Relaxed point defects in AgInTeSe (I212121)

Each is one defect in a periodic cell, named by the atoms that it adds and removes. Nearby atoms may have rearranged, and its site needn't be the most stable one. Unless it was free, the lattice is the bulk crystal's, which may come from another functional.

In in place of one Se atom (Ag12In13Se11Te12, charge -1), relaxed in r2SCAN+rVV10:
48
Lattice="-3.1193 -9.5545 -6.1212 3.1193 -9.5545 6.1212 -12.4774 0 0" pbc="T T T"
Ag -9.108 -7.965 -4.78
Ag -3.083 -7.932 -4.755
In -12.506 -11.234 -4.684
In -6.24 -11.229 -4.59
Te -14.063 -12.907 -3.155
Te -10.906 -9.464 -3.228
Te -4.575 -9.592 -3.077
Te -14.04 -6.329 -3.132
Te -7.863 -6.346 -2.96
Te -7.923 -12.737 -2.911
Ag -3.126 -11.356 -1.508
Ag -9.154 -10.665 -1.547
In -12.552 -7.994 -1.518
In -6.154 -7.946 -1.472
Ag -3.124 -4.788 -1.456
In -6.247 -14.437 -1.44
Ag -9.412 -4.804 -1.201
In -12.429 -14.25 -1.129
Se -1.761 -9.463 -0.116
Se -7.69 -16.003 0.024
Se -1.666 -16.006 -0.031
Se -4.674 -12.906 -0.003
In -10.914 -12.107 0
Se -10.918 -6.618 -0.003
Se -4.675 -6.368 -0.003
Se -7.736 -3.154 0.002
Se -1.618 -3.149 -0.014
Se -4.677 -0.23 -0.003
Se -10.914 -0.113 -0.004
Se -7.595 -9.463 0.109
In -9.406 -14.252 1.132
Ag 0.056 -4.798 1.189
In -3.104 -14.441 1.438
Ag -6.223 -4.784 1.447
Ag -6.222 -11.349 1.495
Ag -0.202 -10.663 1.542
In -9.275 -7.985 1.511
In -3.194 -7.941 1.47
Te -1.426 -12.739 2.905
Te -1.489 -6.338 2.955
Te -7.761 -12.904 3.145
Te -4.774 -9.589 3.071
Te -7.788 -6.319 3.13
Te 1.554 -9.46 3.218
In -3.112 -11.229 4.583
In -9.324 -11.23 4.674
Ag -6.269 -7.932 4.745
Ag -0.25 -7.966 4.771

In in place of one Te atom (Ag12In13Se12Te11, charge +1), relaxed in r2SCAN+rVV10:
48
Lattice="-3.1193 -9.5545 -6.1212 3.1193 -9.5545 6.1212 -12.4774 0 0" pbc="T T T"
Ag -9.205 -7.946 -5.009
In -12.119 -11.11 -4.826
Ag -3.065 -7.898 -4.776
In -6.233 -11.138 -4.678
Te -8.005 -12.67 -3.127
In -10.567 -9.522 -3.057
Te -4.603 -9.542 -3.094
Te -7.997 -6.465 -3.07
Te -13.901 -12.485 -3.039
Te -13.96 -6.531 -2.974
In -12.52 -14.304 -1.474
In -6.37 -14.297 -1.467
In -6.242 -7.982 -1.479
Ag -9.584 -4.902 -1.403
Ag -3.096 -4.866 -1.433
Ag -3.141 -11.125 -1.336
In -12.202 -8.012 -1.277
Ag -9.217 -11.208 -1.163
Se -7.803 -3.295 -0.239
Se -4.721 -0.183 -0.113
Se -7.86 -15.895 0.009
Se -1.588 -15.883 -0.035
Se -10.921 -12.819 0.029
Se -4.733 -12.808 -0.038
Se -1.539 -9.472 0.007
Se -4.675 -6.465 -0.028
Se -1.62 -3.137 -0.041
Se -7.851 -9.393 0.056
Se -10.928 -0.156 0.089
Se -10.992 -6.303 0.277
Ag -6.227 -11.092 1.349
Ag -6.264 -4.809 1.267
In -3.216 -14.4 1.397
Ag -0.032 -11.146 1.364
In -9.39 -14.359 1.538
In -3.074 -7.936 1.46
In -9.394 -7.885 1.602
Ag 0.01 -4.458 1.551
Te -1.484 -12.874 2.958
Te -7.737 -12.703 3.03
Te -1.533 -6.231 3.048
Te 1.439 -9.563 3.095
Te -4.749 -9.499 3.06
Te -7.683 -6.325 3.114
In -3.151 -11.268 4.49
In -9.365 -11.144 4.679
Ag -0.118 -7.924 4.713
Ag -6.372 -8.043 4.813

In in place of one Te atom (Ag12In13Se12Te11, charge +3), relaxed in r2SCAN+rVV10:
48
Lattice="-3.1193 -9.5545 -6.1212 3.1193 -9.5545 6.1212 -12.4774 0 0" pbc="T T T"
Ag -3.091 -8.053 -4.871
Ag -9.052 -7.838 -4.861
In -6.243 -11.174 -4.715
Te -7.957 -12.726 -3.137
Te -4.664 -9.525 -3.136
Te -14.056 -6.532 -3.124
Te -7.977 -6.252 -2.926
Te -1.579 -12.524 -2.839
In -9.894 -9.133 -2.507
In -6.303 -14.344 -1.518
In -6.201 -7.901 -1.504
Ag -3.039 -4.863 -1.464
In -12.488 -14.372 -1.439
In -12.472 -7.9 -1.336
Ag -3.337 -10.968 -1.239
Ag -9.424 -4.472 -1.213
Ag -9.113 -11.443 -1.064
Se -7.923 -9.337 -0.053
Se -4.576 -6.489 -0.052
Se -1.585 -3.142 -0.073
Se -4.741 -0.123 -0.052
Se -7.753 -15.935 0.012
Se -1.585 -15.907 0.002
Se -4.734 -12.842 -0.048
Se -1.496 -9.547 0.005
Se -10.925 -12.882 0.084
Se -10.933 -6.316 0.059
Se -7.576 -3.14 0.122
In -9.835 -2.248 0.896
Ag -6.312 -11.123 1.209
In -3.168 -14.36 1.389
Ag -0.06 -11.26 1.402
Ag -6.133 -5.012 1.391
Ag 0.131 -4.467 1.439
In -9.299 -14.412 1.5
In -3.042 -7.98 1.47
In -9.47 -7.888 1.576
Te -4.809 -9.553 2.942
Te -7.765 -12.661 3.012
Te 1.278 -9.487 3.034
Te -1.474 -6.23 2.952
Te -1.534 -12.855 3.064
Te -7.728 -6.41 3.121
In -9.534 -11.1 4.51
In -3.189 -11.149 4.519
Ag -6.202 -8.011 4.768
Ag -0.188 -7.854 4.763
Se -7.83 -9.727 5.991

In in place of one Te atom (Ag12In13Se12Te11, charge -1), relaxed in r2SCAN+rVV10:
48
Lattice="-3.1193 -9.5545 -6.1212 3.1193 -9.5545 6.1212 -12.4774 0 0" pbc="T T T"
In -6.253 -11.169 -4.674
Ag -3.061 -7.834 -4.735
In -12.163 -10.713 -4.615
Te -7.955 -12.739 -3.065
Te -13.948 -12.555 -3.137
In -9.909 -9.593 -3.14
Te -4.642 -9.527 -3.112
Te -7.958 -6.33 -3.058
Te -13.904 -6.595 -2.914
In -6.323 -14.414 -1.492
In -12.532 -14.252 -1.499
In -12.168 -8.597 -1.537
In -6.275 -7.956 -1.496
Ag -3.227 -11.265 -1.447
Ag -3.056 -4.919 -1.439
Ag -9.574 -4.814 -1.256
Ag -9.144 -11.28 -1.004
Se -7.911 -3.149 -0.07
Se -7.824 -15.958 0.018
Se -1.573 -15.845 -0.035
Se -4.773 -12.873 -0.029
Se -1.741 -9.564 -0.033
Se -11.05 -6.552 0.003
Se -4.718 -6.449 -0.019
Se -1.609 -3.171 -0.016
Se -11.058 -0.12 0.038
Se -10.938 -12.844 0.081
Se -7.75 -9.396 0.13
Ag -5.813 -17.424 0.988
Ag -0.111 -11.102 1.334
Ag -6.31 -4.743 1.251
Ag 0.208 -4.622 1.308
In -3.155 -14.353 1.423
Ag -6.18 -11.146 1.414
In -3.133 -7.979 1.448
In -9.411 -7.847 1.506
In -9.398 -14.441 1.552
Te -1.497 -6.246 2.925
Te -1.471 -12.839 3.028
Te 1.448 -9.547 3.013
Te -7.772 -12.734 3.051
Te -4.767 -9.508 3.129
Te -7.722 -6.311 3.088
In -3.204 -11.306 4.574
Ag -0.042 -7.832 4.63
In -9.436 -11.15 4.651
Ag -6.424 -8.016 4.826
Se -1.455 -9.774 5.864

In in place of one Te atom (Ag12In13Se12Te11, charge -3), loosely relaxed in r2SCAN+rVV10:
48
Lattice="-3.1193 -9.5545 -6.1212 3.1193 -9.5545 6.1212 -12.4774 0 0" pbc="T T T"
Se -13.981 -9.826 -5.924
In -6.32 -11.13 -4.654
Ag -2.888 -7.924 -4.742
In -12.075 -11.092 -4.302
In -10.134 -9.42 -3.206
Te -7.793 -6.269 -3.152
Te -1.656 -12.745 -3.056
Te -4.626 -9.521 -3.127
Te -7.982 -12.59 -2.942
Te -1.589 -6.463 -2.81
In -12.183 -8.384 -1.607
In -12.552 -14.361 -1.496
In -6.31 -14.353 -1.548
In -6.267 -7.935 -1.517
Ag -9.549 -4.878 -1.463
Ag -3.231 -11.197 -1.367
Ag -3.211 -4.789 -1.354
Ag -9.728 -11.116 -1.175
Se -7.895 -3.247 -0.124
Se -7.85 -15.869 -0.036
Se -4.751 -12.877 0.018
Se -1.711 -9.497 -0.047
Se -7.834 -9.444 -0.047
Se -4.762 -6.453 0.047
Se -10.997 -6.445 0.041
Se -1.642 -3.087 -0.009
Se -1.513 -15.912 0.058
Se -11.022 -12.964 0.118
Ag -6.007 -17.38 1.069
Ag 0.054 -10.951 1.232
Ag -6.246 -11.077 1.316
Ag -0.036 -4.703 1.336
Ag -6.227 -4.619 1.347
In -3 -14.23 1.444
In -9.313 -7.823 1.422
In -3.205 -8.047 1.466
In -9.446 -14.494 1.572
Te -7.813 -12.709 2.985
Te -1.382 -12.615 3.026
Te -10.9 -9.49 3.008
Te -1.529 -6.397 2.976
Te -7.662 -6.333 3.099
Te -4.84 -9.551 3.166
In -3.198 -11.252 4.662
In -9.337 -11.095 4.718
Ag 0.056 -7.857 4.675
Ag -6.452 -8.035 4.939
Se -1.465 -9.686 5.905

In in place of one Te atom (Ag12In13Se12Te11, charge +2, atomic moments summing to 0.6 μB), relaxed in r2SCAN+rVV10:
48
Lattice="-3.1193 -9.5545 -6.1212 3.1193 -9.5545 6.1212 -12.4774 0 0" pbc="T T T"
Ag -9.037 -7.854 -4.917
Ag -3.06 -7.986 -4.801
In -6.26 -11.158 -4.725
Te -7.934 -12.746 -3.123
Te -4.681 -9.512 -3.138
Te -13.999 -6.559 -3.027
Te -8.01 -6.252 -2.946
Te -1.554 -12.445 -2.779
In -9.866 -9.412 -2.733
In -6.294 -14.375 -1.505
In -12.256 -8.12 -1.455
In -6.239 -7.89 -1.514
In -12.498 -14.347 -1.414
Ag -3.03 -4.863 -1.446
Ag -3.418 -10.962 -1.189
Ag -9.436 -4.509 -1.172
Ag -9.056 -11.503 -0.984
Se -7.941 -9.319 -0.058
Se -4.618 -6.472 -0.054
Se -1.578 -3.117 -0.071
Se -10.973 -0.186 -0.085
Se -7.776 -15.936 0.018
Se -1.587 -15.889 0.029
Se -4.767 -12.858 -0.006
Se -1.55 -9.515 -0.026
Se -10.937 -12.874 0.128
Se -10.996 -6.281 0.063
Se -7.579 -3.119 0.126
In -9.901 -2.333 0.861
Ag -6.342 -11.085 1.214
In -3.176 -14.357 1.439
Ag -0.109 -11.198 1.38
In -3.035 -7.954 1.439
Ag -6.171 -5.011 1.417
In -9.334 -14.436 1.542
In -9.48 -7.808 1.521
Ag 0.181 -4.383 1.458
Te -4.8 -9.526 2.944
Te -1.463 -6.199 2.924
Te -7.759 -12.666 3.023
Te 1.317 -9.468 2.982
Te -1.516 -12.838 3.07
Te -7.744 -6.411 3.165
In -9.531 -11.076 4.496
In -3.189 -11.14 4.507
Ag -0.119 -7.812 4.699
Ag -6.22 -8.044 4.802
Se -1.562 -9.665 5.983

In in place of one Te atom (Ag12In13Se12Te11, charge -2, atomic moments summing to 0.5 μB), relaxed in r2SCAN+rVV10:
48
Lattice="-3.1193 -9.5545 -6.1212 3.1193 -9.5545 6.1212 -12.4774 0 0" pbc="T T T"
In -6.29 -11.126 -4.666
Ag -2.985 -7.882 -4.719
In -12.159 -10.913 -4.483
In -10.094 -9.524 -3.151
Te -1.58 -12.653 -3.08
Te -4.626 -9.533 -3.103
Te -7.867 -6.302 -3.104
Te -7.952 -12.682 -3.026
Te -1.519 -6.488 -2.871
In -12.191 -8.444 -1.574
In -6.336 -14.383 -1.494
In -12.544 -14.299 -1.484
In -6.263 -7.943 -1.51
Ag -3.219 -11.222 -1.372
Ag -9.544 -4.848 -1.37
Ag -3.15 -4.831 -1.388
Ag -9.354 -11.201 -1.099
Se -7.904 -3.2 -0.096
Se -7.85 -15.915 0.018
Se -1.544 -15.869 0.024
Se -4.777 -12.868 0.003
Se -1.723 -9.502 -0.032
Se -7.799 -9.399 0.047
Se -11.032 -6.474 0.027
Se -4.735 -6.452 0.012
Se -1.63 -3.118 -0.006
Se -10.98 -12.856 0.08
Se -10.98 -0.185 0.103
Ag -5.949 -17.424 1.077
Ag -0.051 -11.012 1.307
Ag -6.265 -4.695 1.297
In -3.088 -14.283 1.444
Ag -6.23 -11.096 1.359
Ag 0.057 -4.664 1.353
In -9.436 -14.427 1.549
In -3.169 -7.998 1.476
In -9.372 -7.815 1.472
Te -7.789 -12.714 3.022
Te -1.434 -12.715 3.03
Te 1.509 -9.506 3.016
Te -1.523 -6.316 2.983
Te -4.815 -9.52 3.147
Te -7.694 -6.31 3.101
In -3.212 -11.267 4.616
In -9.403 -11.125 4.675
Ag 0.006 -7.847 4.672
Ag -6.435 -8.015 4.88
Se -1.485 -9.713 5.9

In in place of one Ag atom (Ag11In13Se12Te12, charge +2), loosely relaxed in r2SCAN+rVV10:
48
Lattice="-3.1193 -9.5545 -6.1212 3.1193 -9.5545 6.1212 -12.4774 0 0" pbc="T T T"
Ag -9.304 -7.95 -4.797
In -6.275 -11.222 -4.749
In -3.1 -7.961 -4.689
In -12.454 -11.177 -4.583
Te -4.655 -9.587 -3.057
Te -10.826 -9.519 -3.09
Te -7.899 -6.357 -3.053
Te -1.662 -12.753 -3.039
Te -7.87 -12.695 -3.029
Te -1.593 -6.315 -3.027
In -12.401 -14.324 -1.534
In -6.23 -14.334 -1.491
In -12.46 -8.046 -1.416
In -6.279 -7.891 -1.418
Ag -9.407 -11.11 -1.345
Ag -3.115 -11.143 -1.326
Ag -9.394 -4.765 -1.334
Ag -3.225 -4.75 -1.33
Se -1.512 -15.899 0
Se -7.773 -15.85 0.001
Se -10.928 -12.81 -0.003
Se -4.646 -12.849 -0.015
Se -7.773 -9.506 -0.013
Se -1.598 -9.485 0.021
Se -10.911 -6.481 -0.018
Se -4.667 -6.455 0.033
Se -1.538 -3.164 -0.023
Se -7.83 -3.107 0.004
Se -10.963 -0.057 0.006
Se -4.695 -0.104 -0.019
Ag -6.181 -11.158 1.324
Ag 0.025 -11.111 1.331
Ag 0.059 -4.792 1.33
Ag -6.189 -4.713 1.34
In -9.292 -14.273 1.4
In -3.125 -14.317 1.529
In -9.329 -7.978 1.45
In -3.125 -7.968 1.529
Te -1.467 -12.702 3.039
Te 1.449 -9.498 3.047
Te -7.677 -6.366 3.009
Te -1.461 -6.346 3.049
Te -7.708 -12.712 3.065
Te -4.796 -9.549 3.085
In -9.451 -11.164 4.575
In -3.156 -11.159 4.637
Ag -0.069 -7.96 4.781
Ag -6.24 -7.907 4.781

In in place of one Ag atom (Ag11In13Se12Te12, charge +1, atomic moments summing to 0.6 μB), relaxed in r2SCAN+rVV10:
48
Lattice="-3.1193 -9.5545 -6.1212 3.1193 -9.5545 6.1212 -12.4774 0 0" pbc="T T T"
Ag -9.309 -7.952 -4.794
In -3.087 -7.97 -4.838
In -6.259 -11.192 -4.692
In -12.386 -11.244 -4.63
Te -1.644 -12.738 -3.061
Te -10.831 -9.531 -3.093
Te -7.898 -6.359 -3.052
Te -7.882 -12.704 -3.027
Te -4.657 -9.574 -3.014
Te -1.591 -6.316 -2.986
In -12.446 -14.312 -1.508
In -6.239 -14.333 -1.489
In -12.45 -8.02 -1.424
In -6.29 -7.914 -1.413
Ag -9.411 -11.11 -1.343
Ag -3.096 -11.15 -1.338
Ag -9.397 -4.77 -1.347
Ag -3.223 -4.741 -1.334
Se -7.781 -15.863 -0.008
Se -1.62 -15.757 -0.002
Se -10.919 -12.822 -0.001
Se -4.719 -12.781 -0.023
Se -7.819 -9.483 0.013
Se -1.578 -9.483 0.013
Se -10.905 -6.47 0.007
Se -4.664 -6.467 0.018
Se -7.753 -3.164 -0.038
Se -1.557 -3.142 -0.003
Se -10.837 -0.199 -0.045
Se -4.674 -0.093 -0.006
Ag -6.227 -11.115 1.344
Ag 0.031 -11.118 1.328
Ag 0.039 -4.786 1.334
Ag -6.168 -4.741 1.349
In -9.317 -14.317 1.42
In -3.201 -14.25 1.507
In -9.348 -7.963 1.497
In -3.119 -7.971 1.51
Te -7.713 -12.735 3.043
Te -1.475 -12.707 3.029
Te -7.691 -6.346 3.04
Te -4.773 -9.547 3.086
Te 1.455 -9.528 3.076
Te -1.47 -6.356 3.053
In -9.411 -11.188 4.597
In -3.116 -11.148 4.636
Ag -6.259 -7.928 4.778
Ag -0.03 -7.941 4.798

One Ag vacancy (Ag31In32Se32Te32, charge -1), relaxed in r2SCAN+rVV10:
127
Lattice="-12.4774 0 12.2424 12.4774 0 12.2424 0 12.7393 12.2424" pbc="T T T"
Te -1.358 0.255 2.815
In -3.067 1.555 4.572
In 3.053 1.621 4.575
Ag 0.123 4.629 4.608
Se -4.656 0.072 6.071
Se 1.543 0.064 6.075
Se -1.544 3.104 6.071
In 0.005 1.589 7.547
Te -7.894 0.036 9.195
Te -1.637 0.02 9.171
Te 4.602 0.004 9.178
Te -4.611 3.202 9.162
Te 1.634 3.185 9.156
Te -1.634 6.371 9.18
In 6.243 4.771 10.75
In -6.278 4.746 10.79
In -0.001 4.764 10.762
In 0.054 11.156 10.812
Ag -3.16 1.597 10.892
Ag 3.099 1.599 10.898
Ag -3.14 7.964 10.911
Ag 3.089 7.963 10.883
Ag -9.506 1.505 10.972
Ag 9.447 1.7 10.978
Se -7.855 3.23 12.223
Se -1.565 3.25 12.231
Se 4.695 3.25 12.232
Se -4.687 6.267 12.235
Se 1.556 6.281 12.236
Se -1.551 9.625 12.225
Ag -6.274 1.592 13.584
Ag 0.021 1.596 13.586
Ag 6.321 1.603 13.588
Ag 0.042 7.999 13.602
In -3.115 4.768 13.717
In 3.134 4.77 13.699
In -3.017 11.204 13.739
Te -11.13 2.927 15.065
Te -7.766 6.344 15.245
Te -1.482 0.007 15.287
Te 4.763 0.029 15.273
Te -4.767 3.175 15.292
Te 1.48 3.199 15.3
Te 7.732 3.214 15.316
Te -1.481 6.387 15.283
Te 4.749 6.387 15.292
Te -4.719 9.596 15.267
Te 1.473 9.605 15.318
In -3.128 1.588 16.89
In 3.106 1.585 16.886
In -9.367 7.938 16.872
In 9.371 7.946 16.88
In -3.127 7.976 16.876
In 3.092 7.972 16.881
Ag -0.161 11.305 16.868
Ag -6.285 4.786 16.995
Ag -0.031 4.784 17.025
Ag 6.211 4.781 17.031
Ag -6.256 11.149 16.993
Ag 6.22 11.153 17.032
Se -7.828 3.091 18.321
Se -10.947 6.402 18.295
Se -4.684 6.441 18.33
Se -7.798 9.457 18.331
Se -1.534 9.502 18.298
Se -4.668 0.068 18.374
Se 1.559 0.069 18.364
Se -1.558 3.088 18.362
Se 4.669 3.089 18.367
Se 1.554 6.44 18.363
Se 7.806 6.44 18.362
Se 4.673 9.462 18.364
Ag -9.36 4.783 19.686
Ag -3.116 4.775 19.705
Ag 3.118 4.768 19.736
Ag 9.396 4.757 19.696
Ag -3.08 11.157 19.682
Ag 3.122 11.17 19.695
In -6.253 1.599 19.813
In 6.263 1.57 19.813
In -6.233 7.954 19.816
In -0.01 7.977 19.819
In 6.248 7.957 19.839
In 0.006 1.584 19.859
Te -4.59 3.169 21.416
Te 1.617 3.197 21.447
Te -7.878 6.366 21.404
Te -1.646 6.378 21.411
Te 4.597 6.377 21.433
Te -10.836 9.565 21.393
Te -4.609 9.586 21.381
Te 1.63 9.571 21.408
Te 7.881 9.571 21.417
Te -1.616 0.014 21.475
In -0.066 4.756 23.049
In -6.263 11.145 22.997
In -0.017 11.151 23.004
In 6.259 11.17 23.028
Ag -3.154 7.982 23.112
Ag 3.089 7.969 23.154
Se -4.681 6.287 24.461
Se 1.554 6.272 24.465
Se -7.803 9.619 24.467
Se -1.563 9.621 24.472
Se 4.69 9.632 24.476
Se 1.56 12.649 24.476
Se -4.696 12.65 24.477
Se 7.853 12.668 24.465
Se -1.445 3.23 24.635
Se -11.039 12.678 24.639
Ag 0.013 7.943 25.83
Ag -6.217 7.966 25.823
In -3.101 4.76 25.916
Ag 6.263 7.964 25.85
In -3.119 11.143 25.944
In -9.367 11.165 25.918
In 3.022 4.697 25.986
In 3.131 11.142 25.954
Te -1.472 6.346 27.538
Te -4.752 9.558 27.548
Te 1.481 9.558 27.538
Te -7.73 12.732 27.548
Ag -0.017 11.147 29.267
Se -1.556 9.463 30.608
Ag -3.056 11.17 31.991
Ag 3.164 11.154 31.955
In 0.019 7.934 32.06
